Relaxed structures: I41/amd Sn(101) on Fm-3m NiSi2(111)

4 cells of Sn(101) on 6 of NiSi2(111), with [10-1] along [1-21]; the film is strained by −1.0% and −2.3% in the plane and +1.8% along its normal. The learned potential PET-MAD placed the film on the substrate, for up to three pairs of terminations. DFT then relaxed up to 6 Å on each side of the interface, with the rest of the substrate held and the rest of the film rigid, and the same atoms of each slab alone.

The interface (Ni24Si48Sn40), relaxed in r2SCAN+rVV10:
112
Lattice="0 6.5824 0 -11.4011 0 0 0 0 38.4" pbc="T T F"
Si -7.604 2.198 6.655
Si -3.804 2.198 6.655
Si -0.003 2.198 6.655
Si -9.504 5.489 6.655
Si -5.704 5.489 6.655
Si -1.903 5.489 6.655
Ni -7.604 0.004 7.415
Ni -3.804 0.004 7.415
Ni -0.004 0.004 7.415
Ni -9.505 3.296 7.415
Ni -5.704 3.296 7.415
Ni -1.904 3.296 7.415
Si -9.504 1.102 8.136
Si -5.704 1.102 8.136
Si -1.903 1.102 8.136
Si -7.604 4.393 8.136
Si -3.804 4.393 8.136
Si -0.003 4.393 8.136
Si -7.603 0.001 9.703
Si -3.803 0.001 9.703
Si -0.003 0.001 9.703
Si -9.504 3.292 9.703
Si -5.703 3.292 9.703
Si -1.903 3.292 9.703
Ni -9.504 1.099 10.499
Ni -5.703 1.099 10.499
Ni -1.903 1.099 10.499
Ni -7.604 4.39 10.499
Ni -3.803 4.39 10.499
Ni -0.003 4.39 10.499
Si -7.603 2.196 11.249
Si -3.802 2.196 11.249
Si -0.002 2.196 11.249
Si -9.503 5.487 11.249
Si -5.703 5.487 11.249
Si -1.902 5.487 11.249
Si -9.496 1.107 12.808
Si -5.703 1.094 12.808
Si -1.91 1.107 12.808
Si -7.601 4.397 12.817
Si -3.805 4.397 12.817
Si -0.002 4.401 12.812
Ni -7.587 2.198 13.579
Ni -3.819 2.198 13.579
Ni -0.002 2.196 13.558
Ni -9.505 5.5 13.582
Ni -5.703 5.485 13.598
Ni -1.901 5.5 13.582
Si -9.497 3.294 14.33
Si -1.908 3.294 14.33
Si -7.6 0.007 14.371
Si -3.806 0.006 14.372
Si -0.003 0.011 14.371
Si -5.703 3.301 14.394
Si -7.585 2.198 15.933
Si -3.821 2.198 15.933
Si -0.002 2.227 15.894
Si -9.506 5.508 15.934
Si -1.9 5.507 15.934
Si -5.703 5.482 15.964
Ni -9.491 3.3 16.58
Ni -1.915 3.299 16.58
Ni -7.599 0.007 16.66
Ni -3.807 0.006 16.661
Ni -0.003 0.02 16.665
Ni -5.703 3.309 16.707
Si -9.507 1.16 17.399
Si -1.899 1.159 17.398
Si -0.002 4.369 17.402
Si -5.703 1.077 17.471
Si -7.657 4.375 17.454
Si -3.748 4.373 17.457
Sn -0.004 0.242 19.42
Sn -5.712 3.174 19.409
Sn -8.241 6.322 19.374
Sn -3.173 6.331 19.374
Sn -0.01 3.262 19.811
Sn -8.552 3.492 20.534
Sn -2.872 3.497 20.526
Sn -5.71 0.379 20.624
Sn -5.71 4.681 22.546
Sn -0.01 4.744 22.456
Sn -8.601 1.362 22.591
Sn -2.819 1.363 22.586
Sn -8.565 5.081 23.202
Sn -2.855 5.082 23.201
Sn -5.71 1.862 23.303
Sn -0.011 1.905 23.343
Sn -8.56 2.878 25.313
Sn -2.86 2.878 25.313
Sn -5.71 6.17 25.313
Sn -0.01 6.17 25.313
Sn -5.711 3.282 26.106
Sn -0.011 3.282 26.106
Sn -8.562 6.573 26.106
Sn -2.861 6.573 26.106
Sn -5.706 1.058 28.11
Sn -0.005 1.058 28.11
Sn -8.556 4.35 28.11
Sn -2.856 4.35 28.11
Sn -8.556 1.483 29.045
Sn -2.856 1.483 29.045
Sn -5.706 4.774 29.045
Sn -0.006 4.774 29.045
Sn -5.709 2.349 30.921
Sn -0.009 2.349 30.921
Sn -8.559 5.64 30.921
Sn -2.859 5.64 30.921
Sn -8.561 2.795 31.817
Sn -2.861 2.795 31.817
Sn -5.711 6.086 31.817
Sn -0.01 6.086 31.817

The strained slab of I41/amd Sn(101) alone (Sn40), relaxed in r2SCAN+rVV10:
40
Lattice="0 6.5824 0 -11.4011 0 0 0 0 25.6" pbc="T T F"
Sn -8.564 0.025 6.631
Sn -2.863 0.025 6.631
Sn -5.713 3.317 6.631
Sn -0.013 3.317 6.631
Sn -5.714 0.479 7.609
Sn -0.013 0.479 7.609
Sn -8.564 3.77 7.609
Sn -2.864 3.77 7.609
Sn -8.56 1.337 9.402
Sn -2.86 1.337 9.402
Sn -5.71 4.628 9.402
Sn -0.01 4.628 9.402
Sn -5.71 1.781 10.406
Sn -0.01 1.781 10.406
Sn -8.561 5.072 10.406
Sn -2.86 5.072 10.406
Sn -8.56 2.832 12.403
Sn -2.859 2.832 12.403
Sn -5.709 6.123 12.403
Sn -0.009 6.123 12.403
Sn -5.71 3.236 13.196
Sn -0.01 3.236 13.196
Sn -8.561 6.527 13.196
Sn -2.86 6.527 13.196
Sn -5.705 1.012 15.2
Sn -0.005 1.012 15.2
Sn -8.555 4.303 15.2
Sn -2.855 4.303 15.2
Sn -8.556 1.436 16.135
Sn -2.855 1.436 16.135
Sn -5.705 4.728 16.135
Sn -0.005 4.728 16.135
Sn -5.708 2.302 18.011
Sn -0.008 2.302 18.011
Sn -8.559 5.593 18.011
Sn -2.858 5.593 18.011
Sn -8.56 2.749 18.906
Sn -2.86 2.749 18.906
Sn -5.71 6.04 18.906
Sn -0.01 6.04 18.906
